Relaxed surfaces of NaB3N (P-3m1)

Miller indices refer to the conventional cell with roughly a = 4.3 Å, c = 6.2 Å. A slab's termination, or an adsorbate's site, needn't be the most stable one. Unless it was free, the lattice is the bulk crystal's, which may come from another functional.

A (0001) slab (18 B, 6 N and 6 Na atoms), relaxed in r2SCAN with the first 12 atoms held:
30
Lattice="4.2208 0 0 -2.1104 3.6553 0 0 0 31.2527" pbc="T T F"
Na 2.11 1.218 11.857
Na 0 2.437 13.403
N 2.11 1.218 14.34
B 0.868 0.501 14.904
B 3.352 0.501 14.904
B 2.11 2.653 14.904
B 0 1.003 16.349
B -1.242 3.154 16.349
B 1.242 3.154 16.349
N 0 2.437 16.913
Na 2.11 1.218 17.85
Na 0 2.437 19.396
Na 0 2.437 7.423
N 2.11 1.218 8.362
B 0.87 0.502 8.911
B 3.351 0.502 8.911
B 2.11 2.651 8.911
B 0 1.002 10.358
B -1.242 3.154 10.358
B 1.242 3.154 10.358
N 0 2.437 10.916
N 2.11 1.218 20.337
B 0.868 0.501 20.895
B 3.353 0.501 20.895
B 2.11 2.653 20.895
B 0 1.005 22.342
B -1.24 3.153 22.342
B 1.24 3.153 22.342
N 0 2.437 22.891
Na 2.11 1.218 23.83
